Relaxed structures from a DFT study of an O vacancy near the interface of amorphous Al2O3 on amorphous InGaZnO4

They can include metastable forms and reference structures, such as a clean host or a free molecule. Learned potentials proposed many of the starting structures, and made any amorphous part.

A reaction's end (Al52Ga20H2In20O157Zn20, charge +2), relaxed in r2SCAN:
271
Lattice="11 0 0 0 11 0 0 0 25.6374" pbc="T T T"
O 7.531 9.459 0.242
O 0.246 9.9 0.219
Ga 8.282 3.714 0.297
In 2.546 3.952 0.5
Zn 6.922 0.237 0.71
Zn 3.522 0.554 0.698
O 5.669 7.173 0.676
In 9.379 9.079 1.043
Ga 5.675 5.289 1.07
O 8.937 5.306 1.059
In 10.911 6.124 1.127
In 3.549 7.494 1.118
O 5.816 3.227 1.177
O 1.365 7.707 1.153
O 3.821 5.367 1.361
O 9.081 2.657 1.619
Zn 10.992 2.902 1.641
O 0.385 0.963 1.729
O 3.082 2.2 1.69
O 3.285 9.885 1.703
Zn 1.413 9.643 1.815
O 0.91 4.513 2.173
O 5.804 0.304 2.412
O 8.736 10.608 2.447
O 9.622 7.521 2.528
Ga 5.754 2.142 2.583
O 6.394 5.583 2.861
Zn 8.426 5.798 2.904
Ga 10.309 0.326 3.054
O 4.288 7.732 3.118
Ga 2.85 2.068 3.48
Zn 8.849 2.921 3.506
O 0.344 9.741 3.468
In 4.223 9.921 3.559
O 7.129 2.169 3.833
O 1.077 6.747 3.785
O 4.597 2.738 3.932
Zn 4.984 4.746 3.955
Ga 1.339 4.908 3.975
Ga 10.708 7.973 3.951
In 7.337 10.95 4.124
O 9.374 4.6 4.244
O 1.566 3.047 4.281
Zn 2.901 7.147 4.348
In 6.043 7.377 4.287
O 2.917 0.494 4.458
O 10.059 1.487 4.465
O 3.213 5.202 4.601
O 5.965 9.448 4.56
O 7.921 6.966 5.034
Zn 1.468 10.138 5.027
O 2.944 8.915 5.137
Ga 5.864 2.531 5.476
O 6.226 4.36 5.538
O 8.72 10.075 5.457
Zn 0.177 2.926 5.617
O 10.666 8.179 5.753
O 6.723 1 5.981
O 0.894 4.921 5.977
In 8.34 5.074 5.958
O 5.014 6.906 6.111
In 9.705 0.564 6.445
Zn 2.972 0.983 6.521
In 2.854 4.149 6.452
O 4.302 2.475 6.616
In 8.681 8.289 6.593
Zn 0.355 6.612 6.711
O 0.712 10.79 6.676
In 3.927 8.438 6.931
O 1.665 2.448 7.04
O 9.828 2.635 7.038
Zn 5.716 5.478 7.305
O 4.197 10.582 7.307
O 9.461 6.379 7.382
O 1.791 7.806 7.579
In 6.45 10.917 7.694
O 7.523 4.472 7.809
O 7.071 8.898 7.814
Ga 0.802 9.384 7.856
O 4.087 4.598 8.119
O 8.506 0.491 8.211
Ga 4.509 2.752 8.548
In 8.181 2.629 8.564
In 0.35 2.916 8.624
O 10.116 9.153 8.619
O 6.169 1.938 8.672
Zn 8.643 5.574 9
O 4.234 8.5 9.042
O 5.989 6.245 9.171
Ga 3.934 10.428 9.194
O 2 9.9 9.265
O 3.465 1.335 9.444
O 9.662 3.898 9.626
Zn 2.358 7.872 9.562
O 10.966 1.205 9.718
In 6.336 8.25 9.665
O 1.874 3.69 9.83
O 5.762 10.484 9.844
In 9.364 0.009 10.093
Ga 4.742 5.333 10.134
Ga 9.993 7.986 10.075
Zn 1.641 0.496 10.206
O 0.566 7.089 10.19
O 8.38 7.08 10.24
O 4.693 3.494 10.406
Zn 6.204 1.372 10.599
O 8.152 1.682 10.635
O 3.221 6.423 10.636
In 1.352 5.354 10.924
Ga 3.09 2.757 11.039
O 9.845 9.386 11.342
In 9.467 3.037 11.671
O 2.134 1.375 11.812
O 3.323 9.306 11.803
O 5.448 5.95 11.895
Zn 7.569 6.233 11.943
Ga 4.242 7.511 11.932
O 5.881 8.521 11.925
O 5.139 1.254 12.196
O 0.149 4.24 12.187
Zn 4.964 10.339 12.306
O 8.208 4.501 12.439
O 2.84 4.096 12.46
O 10.115 1.234 12.725
Ga 0.905 1.074 13.128
Ga 9.834 8.754 13.096
O 8.27 7.698 13.169
Zn 4.413 4.942 13.276
Ga 2.274 8.994 13.32
Al 1.349 3.933 13.412
O 0.557 7.962 13.407
O 3.303 7.293 13.488
Ga 5.854 2.001 13.689
Ga 6.696 8.464 13.731
O 7.703 2.147 13.848
O 5.822 3.823 13.929
O 1.358 10.536 13.945
Al 7.671 3.997 14.044
O 6.224 10.217 14.01
O 1.054 2.486 14.281
O 1.29 5.235 14.546
O 9.509 9.814 14.546
In 9.173 0.926 14.715
Al 0.761 6.899 14.829
H 9.146 3.706 15.031
O 7.455 5.534 14.999
O 3.207 9.281 15.016
O 5.754 7.625 15.181
O 4.176 5.707 15.254
Al 3.774 7.583 15.322
O 5.209 1.429 15.363
O 10.206 7.067 15.64
Al 6.096 10.906 15.641
Al 1.948 10.327 15.709
O 2.934 3.402 15.837
H 0.306 4.659 15.755
Al 5.845 5.65 15.814
Al 2.605 5.155 15.948
O 2.112 7.011 15.932
Al 9.822 8.866 16.048
Al 1.233 2.423 16.101
Al 8.582 6.388 16.132
O 7.751 0.191 16.206
O 2.148 0.941 16.294
O 10.375 1.756 16.26
Al 4.466 2.72 16.422
O 8.19 8.173 16.355
O 0.451 9.536 16.385
O 0.315 4.056 16.517
O 5.657 4.06 16.747
Al 9.586 3.323 16.803
O 5.493 9.727 16.776
Al 6.497 8.205 16.936
O 8.797 4.968 17.206
O 7.901 2.642 17.287
O 6.652 6.361 17.325
O 4.083 7.638 17.312
O 2.685 10.076 17.645
Al 7.159 4.182 17.677
O 2.475 5.186 17.737
Al 7.826 0.975 17.797
O 4.199 1.885 17.937
Al 4.193 9.291 17.88
O 1.392 2.473 18.075
Al 0.93 9.489 18.12
Al 2.543 0.98 18.165
Al 2.732 6.852 18.241
Al 1.115 4.261 18.52
O 10.087 3.307 18.607
O 1.339 7.854 18.58
O 10.153 8.992 18.584
O 6.396 0.432 18.666
O 9.286 0.671 18.748
O 6.727 8.464 18.714
O 0.023 5.62 18.842
O 0.841 0.123 18.873
Al 10.814 1.703 18.858
Al 7.153 6.735 19.144
Al 9.374 4.925 19.243
O 8.889 6.731 19.295
Al 10.652 7.32 19.268
O 7.371 4.665 19.352
Al 5.045 1.446 19.489
O 4.513 9.295 19.653
Al 9.436 10.176 19.694
Al 6.337 9.901 19.84
O 3.281 0.802 19.893
O 3.43 6.682 19.884
O 1.854 4.173 20.256
O 5.906 6.345 20.348
O 5.913 2.743 20.457
O 0.423 1.822 20.553
O 7.949 10.125 20.551
Al 4.791 7.7 20.742
Al 0.957 0.098 20.781
Al 6.083 4.574 20.8
O 5.512 0.299 20.91
O 2.039 9.667 20.857
O 9.709 4.656 20.976
Al 2.903 5.422 20.99
O 0.042 7.392 20.996
Al 3.724 10.402 20.986
O 10.411 10.294 21.113
Al 1.305 2.983 21.463
O 6.156 8.727 21.468
O 4.321 4.535 21.626
Al 6.536 1.612 21.83
Al 0.009 5.721 21.834
Al 1.616 8.088 21.768
O 3.578 8.17 22.015
O 1.795 6.217 22.111
Al 7.539 9.565 22.178
O 8.203 2.295 22.25
O 7.128 4.814 22.307
Al 8.795 4.131 22.402
O 2.668 2.401 22.495
O 0.99 0.348 22.588
O 0.454 3.961 22.624
O 3.833 10.876 22.793
Al 4.098 3.346 22.928
Al 10.568 10.169 22.907
O 6.949 0.068 23.037
O 9.017 9.033 23.025
O 5.564 2.368 23.143
O 9.765 5.885 23.133
Al 2.446 0.815 23.333
O 0.718 8.757 23.278
O 4.981 6.391 23.641
Al 4.116 7.87 23.65
Al 6.542 5.728 23.716
Al 9.251 7.414 23.784
Al 5.316 10.797 23.779
Al 8.655 1.67 23.868
O 9.961 0.5 24.195
O 9.288 3.492 24.184
O 7.546 7.129 24.207
Al 0.072 3.93 24.311
O 5.338 9.086 24.256
O 4.019 3.454 24.698
O 2.818 8.05 24.805
O 2.127 0.537 25
Al 5.684 2.632 25.028
Al 1.025 8.363 25.02
O 6.667 4.574 25.095
O 7.476 1.933 25.198
O 0.978 5.146 25.192
Al 6.53 8.193 25.214
O 5.176 0.788 25.265
O 0.56 2.579 25.343
O 10.234 7.642 25.252
Al 0.408 0.743 25.494

A reaction's end (Al52Ga20H2In20O157Zn20, charge +2), relaxed in r2SCAN:
271
Lattice="11 0 0 0 11 0 0 0 25.6374" pbc="T T T"
O 7.561 9.475 0.246
O 0.281 9.922 0.226
Ga 8.298 3.729 0.315
In 2.571 3.958 0.503
O 5.675 7.175 0.638
Zn 3.576 0.564 0.722
Zn 6.982 0.257 0.756
In 9.409 9.109 1.047
Ga 5.695 5.299 1.063
O 8.951 5.325 1.061
In 3.57 7.505 1.123
O 5.865 3.252 1.177
In 10.93 6.151 1.165
O 1.394 7.729 1.165
O 3.843 5.373 1.367
O 9.106 2.671 1.627
O 0.411 0.982 1.745
O 3.111 2.219 1.694
Zn 0.011 2.919 1.668
O 3.302 9.897 1.712
Zn 1.432 9.666 1.834
O 0.922 4.528 2.188
O 5.796 0.329 2.413
O 8.72 10.66 2.413
O 9.614 7.551 2.525
Ga 5.746 2.167 2.582
O 6.391 5.611 2.851
Zn 8.418 5.832 2.898
Ga 10.295 0.359 3.044
O 4.287 7.744 3.116
Ga 2.835 2.087 3.482
Zn 8.84 2.951 3.508
O 0.317 9.763 3.457
In 4.218 9.945 3.575
O 7.126 2.194 3.823
O 1.043 6.767 3.766
O 4.58 2.768 3.914
Zn 4.95 4.782 3.93
Ga 1.318 4.926 3.987
Ga 10.685 7.999 3.96
In 7.322 10.985 4.12
O 9.364 4.634 4.234
O 1.556 3.062 4.296
Zn 2.871 7.165 4.315
In 6.032 7.395 4.286
O 2.901 0.511 4.449
O 10.053 1.516 4.453
O 3.185 5.231 4.603
O 5.964 9.465 4.556
O 7.919 6.996 5.006
Zn 1.457 10.169 4.999
O 2.914 8.923 5.113
O 8.72 10.112 5.43
Ga 5.805 2.564 5.464
O 6.189 4.385 5.499
Zn 0.153 2.962 5.63
O 10.647 8.211 5.758
O 6.633 1.014 5.943
In 8.3 5.096 5.932
O 0.856 4.952 5.96
O 5.007 6.93 6.106
In 9.713 0.597 6.426
In 2.806 4.179 6.464
Zn 2.883 1.014 6.552
O 4.237 2.496 6.594
In 8.65 8.324 6.574
Zn 0.301 6.623 6.713
O 0.724 10.817 6.661
In 3.881 8.438 6.911
O 9.778 2.671 7.014
O 1.597 2.496 7.066
Zn 5.68 5.5 7.302
O 4.126 10.582 7.28
O 9.411 6.404 7.367
O 1.753 7.805 7.561
In 6.368 10.929 7.648
O 7.447 4.503 7.762
O 7.019 8.921 7.773
Ga 0.781 9.393 7.825
O 8.432 0.509 8.127
O 4.066 4.626 8.097
In 8.108 2.643 8.488
Ga 4.449 2.774 8.525
O 6.108 1.949 8.634
O 10.078 9.172 8.563
In 0.288 3.017 8.667
Zn 8.564 5.588 8.972
O 4.171 8.499 9.021
O 5.937 6.25 9.193
Ga 3.859 10.432 9.165
O 1.942 9.884 9.273
O 3.386 1.345 9.37
Zn 2.299 7.819 9.53
O 10.897 1.213 9.621
O 9.512 3.899 9.569
In 6.27 8.271 9.613
O 1.861 3.863 9.747
O 5.687 10.489 9.805
Ga 9.948 8.002 10.024
In 9.305 10.993 9.966
Zn 1.566 0.526 10.144
Ga 4.676 5.333 10.151
O 0.487 7.068 10.178
O 8.315 7.141 10.163
O 4.625 3.48 10.381
Zn 6.116 1.378 10.549
O 8.074 1.616 10.596
O 3.163 6.445 10.656
Ga 2.953 2.829 10.965
In 1.249 5.405 11.102
O 9.761 9.421 11.262
In 9.315 2.962 11.61
O 2.115 1.361 11.753
O 0.203 3.661 11.829
Zn 7.466 6.349 11.815
O 5.402 5.957 11.894
Ga 4.211 7.526 11.917
O 5.867 8.526 11.923
O 3.317 9.303 11.86
O 5.213 1.201 12.223
O 8.113 4.576 12.262
Zn 4.97 10.322 12.306
O 2.767 4.097 12.413
O 10.056 1.216 12.795
Ga 9.764 8.854 13.02
Ga 0.88 1.122 13.092
O 8.24 7.724 13.143
Al 1.204 3.878 13.243
Zn 4.175 5.091 13.34
O 0.518 8.172 13.339
Ga 2.226 9.049 13.334
O 0.764 5.516 13.448
O 3.336 7.197 13.489
Ga 5.816 2.008 13.712
Al 7.332 4.15 13.749
Ga 6.649 8.439 13.744
O 5.593 3.834 13.78
O 7.694 2.387 13.935
O 1.424 10.645 13.974
O 6.219 10.194 14.061
H 9.835 4.466 14.178
O 1.142 2.525 14.259
H 9.741 3.792 14.489
Al 0.631 6.825 14.527
O 9.476 9.886 14.495
In 9.146 0.997 14.724
O 7.406 5.484 14.918
O 3.039 9.136 15.078
O 5.743 7.567 15.208
Al 3.607 7.436 15.338
O 5.247 1.426 15.389
O 4.103 5.646 15.401
O 10.144 7.116 15.418
O 1.915 6.677 15.691
Al 1.9 10.347 15.731
Al 6.121 10.898 15.682
Al 5.803 5.659 15.839
O 3.002 3.371 15.879
Al 9.831 8.872 15.913
Al 8.585 6.415 15.969
O 10.409 1.982 16.123
Al 1.31 2.495 16.071
O 7.778 0.242 16.212
Al 2.434 5.022 16.196
O 2.109 0.953 16.341
O 8.207 8.188 16.309
O 0.393 9.571 16.421
Al 4.534 2.723 16.457
O 0.648 4.199 16.491
O 5.761 4.028 16.72
O 5.491 9.697 16.786
Al 9.878 3.488 16.908
Al 6.534 8.199 16.914
O 8.903 4.999 16.993
O 8.097 2.696 17.276
O 6.709 6.342 17.303
O 3.932 7.616 17.293
Al 7.299 4.208 17.59
O 2.677 10.089 17.658
Al 7.903 1.047 17.801
O 2.594 5.185 17.94
Al 4.165 9.263 17.867
O 4.238 1.873 17.955
Al 2.568 0.981 18.194
O 1.444 2.465 18.173
Al 0.922 9.499 18.153
Al 2.769 6.846 18.416
O 6.466 0.459 18.646
Al 1.149 4.267 18.573
O 1.367 7.858 18.584
O 10.216 3.383 18.671
O 6.772 8.448 18.688
O 10.203 9.007 18.702
O 9.36 0.728 18.76
O 0.864 0.128 18.937
Al 10.895 1.731 18.949
O 0.058 5.646 18.889
Al 7.208 6.729 19.124
O 7.493 4.663 19.295
Al 10.691 7.342 19.322
Al 9.434 4.961 19.374
O 8.933 6.737 19.353
Al 5.089 1.429 19.498
O 4.56 9.271 19.635
Al 9.491 10.234 19.73
Al 6.385 9.899 19.809
O 3.332 0.774 19.915
O 3.471 6.717 20.019
O 1.862 4.215 20.346
O 5.95 6.314 20.306
O 5.979 2.737 20.454
O 7.985 10.152 20.54
O 0.456 1.834 20.639
Al 0.998 0.102 20.834
Al 6.137 4.559 20.79
Al 4.872 7.696 20.789
O 5.571 0.28 20.9
O 2.054 9.659 20.87
O 0.116 7.37 21.044
Al 3.761 10.353 21.012
O 9.781 4.643 21.061
Al 2.95 5.422 21.087
O 10.428 10.347 21.173
Al 1.347 2.999 21.53
O 6.243 8.701 21.452
O 4.381 4.513 21.639
Al 6.589 1.601 21.832
Al 1.665 8.106 21.813
Al 0.092 5.725 21.918
O 3.657 8.289 22.028
O 1.881 6.258 22.215
Al 7.595 9.577 22.17
O 8.245 2.305 22.27
O 7.172 4.829 22.298
O 2.717 2.4 22.522
Al 8.825 4.134 22.455
O 1.049 0.337 22.636
O 0.539 3.996 22.696
O 3.893 10.901 22.807
Al 4.152 3.331 22.941
O 7.002 0.074 23.037
O 9.055 9.043 23.044
Al 10.606 10.186 22.953
O 5.613 2.352 23.148
O 9.816 5.895 23.187
O 0.751 8.768 23.306
Al 2.505 0.818 23.365
O 5.017 6.433 23.551
Al 6.566 5.75 23.702
Al 4.158 7.914 23.661
Al 9.284 7.428 23.811
Al 5.371 10.825 23.797
Al 8.692 1.676 23.888
O 10.002 0.519 24.22
O 9.323 3.501 24.206
O 7.576 7.14 24.212
O 5.385 9.112 24.263
Al 0.096 3.965 24.363
O 4.066 3.467 24.705
O 2.855 8.067 24.812
O 2.176 0.562 25.032
Al 5.727 2.643 25.037
Al 1.058 8.375 25.043
O 6.687 4.588 25.075
O 7.513 1.946 25.211
O 1.006 5.181 25.232
Al 6.569 8.211 25.218
O 5.222 0.806 25.284
O 10.262 7.665 25.277
O 0.603 2.606 25.37
Al 0.455 0.767 25.515

A reaction's end (Al52Ga20H2In20O157Zn20, charge +2), relaxed in r2SCAN:
271
Lattice="11 0 0 0 11 0 0 0 25.6374" pbc="T T T"
O 7.581 9.49 0.229
O 0.282 9.925 0.245
Ga 8.306 3.759 0.322
In 2.585 3.963 0.514
O 5.702 7.19 0.648
Zn 6.972 0.262 0.723
Zn 3.562 0.554 0.701
Ga 5.704 5.309 1.079
O 8.976 5.342 1.086
In 3.585 7.524 1.094
O 1.402 7.731 1.148
In 9.417 9.1 1.056
O 5.875 3.245 1.185
In 10.956 6.155 1.173
O 3.851 5.393 1.35
O 9.1 2.678 1.621
O 3.336 9.843 1.637
O 3.108 2.215 1.669
Zn 0.005 2.912 1.658
O 0.416 0.983 1.753
Zn 1.459 9.655 1.849
O 0.94 4.5 2.194
O 5.824 0.313 2.385
O 9.644 7.561 2.542
O 8.769 10.631 2.453
Ga 5.782 2.148 2.589
O 6.402 5.586 2.868
Zn 8.448 5.835 2.933
Ga 10.342 0.333 3.078
O 4.298 7.722 3.104
Ga 2.849 2.054 3.462
Zn 8.846 2.915 3.511
O 0.378 9.757 3.497
In 4.255 9.911 3.527
O 7.147 2.141 3.845
O 1.037 6.737 3.751
O 4.595 2.733 3.913
Zn 4.97 4.743 3.957
Ga 1.334 4.896 3.993
Ga 10.722 8.009 3.985
In 7.35 10.958 4.132
O 2.932 0.425 4.269
O 9.364 4.59 4.254
Zn 2.863 7.151 4.274
In 6.037 7.359 4.288
O 1.619 3.035 4.355
O 10.087 1.496 4.486
O 6.004 9.426 4.514
O 3.2 5.222 4.606
O 7.931 6.948 5.001
Zn 1.567 10.227 5.024
O 2.932 8.874 5.123
Ga 5.75 2.49 5.503
O 6.17 4.309 5.534
O 8.735 10.092 5.473
Zn 0.141 2.953 5.648
O 10.654 8.181 5.793
O 0.855 4.918 5.944
In 8.277 5.043 5.941
O 6.63 0.971 5.982
O 5.061 6.862 6.128
In 2.813 4.108 6.43
In 9.733 0.574 6.464
O 4.189 2.423 6.625
In 8.646 8.281 6.581
Zn 0.282 6.564 6.72
O 0.785 10.798 6.714
In 3.873 8.327 6.914
Zn 2.813 0.96 6.983
O 9.76 2.644 7.052
O 1.542 2.528 7.153
Zn 5.663 5.411 7.334
O 4.177 10.425 7.286
O 9.393 6.356 7.379
O 1.747 7.713 7.575
In 6.353 10.864 7.675
O 7.445 4.447 7.778
O 7.045 8.864 7.825
Ga 0.779 9.305 7.817
O 4.023 4.553 8.144
O 8.426 0.475 8.164
In 8.085 2.597 8.521
Ga 4.379 2.713 8.615
O 10.078 9.133 8.583
O 6.066 1.932 8.71
In 0.257 3.071 8.717
Zn 8.532 5.556 8.982
O 4.172 8.354 9.047
O 3.303 1.171 9.067
O 5.916 6.134 9.234
Ga 3.86 10.259 9.186
O 1.925 9.801 9.283
Zn 2.251 7.705 9.547
O 9.488 3.89 9.623
In 6.285 8.16 9.64
O 10.889 1.265 9.732
O 5.666 10.415 9.844
O 1.723 3.953 9.922
Zn 1.621 0.561 10.011
Ga 9.912 7.957 10.045
In 9.332 10.961 9.994
Ga 4.583 5.268 10.149
O 0.438 7.012 10.212
O 8.289 7.058 10.222
O 4.414 3.417 10.481
Zn 6.139 1.29 10.571
O 8.084 1.582 10.632
O 3.119 6.385 10.724
Ga 2.732 3.034 11.241
O 9.701 9.368 11.282
In 1.122 5.438 11.358
In 9.408 2.9 11.593
O 2.208 1.332 11.662
O 3.362 9.3 11.794
O 5.387 5.871 11.916
Zn 7.478 6.179 11.893
Ga 4.215 7.474 11.906
O 5.894 8.437 11.931
O 0.245 3.532 12.106
O 5.255 1.148 12.247
Zn 5.015 10.254 12.295
O 8.194 4.424 12.412
O 10.054 1.087 12.781
O 2.642 4.171 12.751
Ga 0.923 1.111 12.944
Ga 9.777 8.796 13.04
O 8.274 7.635 13.18
Ga 2.281 9.046 13.297
Zn 4.301 4.967 13.358
O 0.492 5.633 13.372
O 0.54 8.209 13.364
O 3.314 7.294 13.475
Ga 5.718 2.015 13.715
Al 0.959 3.963 13.72
Ga 6.684 8.381 13.74
O 5.818 3.812 13.861
O 1.459 10.64 13.898
Al 7.631 4.098 14.017
O 6.262 10.139 14.045
O 7.674 2.183 14.282
O 1.149 2.313 14.25
O 9.476 9.787 14.55
Al 0.636 6.862 14.552
In 9.476 0.85 14.792
H 9.233 3.829 14.981
O 7.427 5.559 15.005
O 3.124 9.207 15.069
O 5.754 7.579 15.232
H 7.5 2.164 15.252
O 4.143 5.666 15.32
Al 3.647 7.489 15.301
O 5.306 1.399 15.422
O 1.983 6.737 15.64
O 10.217 7.135 15.55
Al 1.943 10.387 15.649
O 0.852 4.279 15.664
Al 6.191 10.851 15.653
O 3.128 3.35 15.84
Al 5.812 5.707 15.858
Al 1.43 2.495 16.012
Al 8.651 6.431 16.013
Al 9.866 8.862 16.025
Al 2.515 5.029 16.051
O 7.843 0.253 16.208
O 2.211 0.953 16.329
O 10.512 1.922 16.299
O 8.223 8.171 16.368
O 0.441 9.642 16.383
Al 4.597 2.71 16.483
Al 9.665 3.465 16.682
O 5.753 4.065 16.735
O 5.539 9.701 16.797
Al 6.547 8.19 16.946
O 8.893 5.074 17.141
O 7.992 2.731 17.194
O 3.949 7.622 17.273
O 6.645 6.346 17.383
Al 7.249 4.295 17.642
O 2.721 10.111 17.692
Al 7.882 1.067 17.791
O 2.504 5.19 17.822
Al 4.191 9.266 17.852
O 4.266 1.901 17.983
O 1.49 2.59 18.02
Al 0.977 9.55 18.108
Al 2.603 1.008 18.162
Al 2.745 6.844 18.347
O 10.249 3.452 18.452
O 1.365 7.891 18.535
O 6.464 0.49 18.648
O 10.209 9.063 18.616
O 9.345 0.784 18.73
Al 10.894 1.786 18.74
Al 1.205 4.286 18.691
O 6.779 8.474 18.715
O 0.883 0.207 18.831
O 0.114 5.676 18.884
Al 7.219 6.765 19.164
O 7.488 4.679 19.34
Al 9.455 4.99 19.251
O 8.957 6.775 19.314
Al 10.705 7.388 19.283
Al 5.095 1.465 19.52
O 4.561 9.299 19.629
Al 9.488 10.28 19.683
Al 6.383 9.929 19.814
O 3.3 0.833 19.923
O 3.471 6.705 19.953
O 5.959 6.347 20.34
O 1.918 4.218 20.365
O 0.47 1.923 20.472
O 5.986 2.763 20.469
O 7.995 10.183 20.524
Al 1.013 0.187 20.737
Al 6.154 4.586 20.813
Al 4.865 7.728 20.756
O 2.049 9.708 20.833
O 5.557 0.308 20.893
O 9.795 4.661 20.967
O 0.115 7.431 21.007
Al 3.751 10.398 20.985
Al 2.975 5.461 21.095
O 10.457 10.397 21.1
O 6.234 8.741 21.443
Al 1.331 2.987 21.523
O 4.398 4.551 21.653
Al 6.605 1.627 21.845
Al 1.658 8.154 21.787
Al 0.074 5.759 21.853
O 3.637 8.27 22.002
O 1.852 6.28 22.178
Al 7.599 9.604 22.154
O 8.269 2.328 22.265
O 7.194 4.847 22.308
Al 8.868 4.178 22.414
O 1.037 0.464 22.539
O 2.721 2.447 22.527
O 0.485 3.992 22.664
O 3.876 10.911 22.786
Al 4.164 3.363 22.949
Al 10.622 10.248 22.889
O 6.986 0.088 23.015
O 9.077 9.076 22.997
O 5.621 2.38 23.149
O 9.789 5.932 23.103
Al 2.495 0.848 23.336
O 0.775 8.854 23.28
O 5.031 6.443 23.567
Al 4.156 7.917 23.641
Al 6.585 5.765 23.712
Al 9.289 7.461 23.777
Al 5.358 10.831 23.776
Al 8.724 1.727 23.89
O 10.024 0.541 24.192
O 9.332 3.54 24.209
O 7.586 7.171 24.196
O 5.376 9.121 24.254
Al 0.115 3.95 24.355
O 4.08 3.484 24.711
O 2.843 8.058 24.777
O 2.16 0.541 24.993
Al 5.733 2.646 25.042
Al 1.056 8.402 25.024
O 6.704 4.613 25.096
O 7.522 1.956 25.198
O 1.011 5.169 25.227
O 10.28 7.671 25.239
Al 6.573 8.229 25.211
O 5.214 0.813 25.262
O 0.604 2.592 25.363
Al 0.455 0.76 25.522
